Relaxed structures from a DFT study of these cases:
- cleavage on the (211) plane of Cu (Fm-3m)
- the (211) surface of Cu (Fm-3m); cut between atomic planes 0.73 Å apart

They can include metastable forms, forms that only their symmetry keeps from distorting, and reference structures, such as a clean host or a free molecule. Many lattices were held, and may come from another functional. Learned potentials proposed many of the starting structures, and made any amorphous part.

A slab (21 Cu atoms), relaxed in r2SCAN with the first 5 atoms held:
21
Lattice="2.5267 0 0 0 6.1892 0 0 0 27.1" pbc="T T F"
Cu 1.263 0 12.085
Cu 2.526 4.126 12.815
Cu 1.263 2.063 13.544
Cu 2.526 0 14.273
Cu 1.263 4.126 15.003
Cu 1.256 4.113 6.384
Cu 2.517 2.085 7.012
Cu 1.253 0.042 7.666
Cu 2.519 4.177 8.465
Cu 1.255 2.075 9.178
Cu 2.52 0.016 9.895
Cu 1.259 4.132 10.633
Cu 2.522 2.065 11.362
Cu 0.003 2.061 15.726
Cu 1.266 6.183 16.455
Cu 0.005 4.11 17.193
Cu 1.27 2.05 17.91
Cu 0.006 6.138 18.623
Cu 1.272 4.084 19.422
Cu 0.008 2.041 20.076
Cu 1.269 0.013 20.704
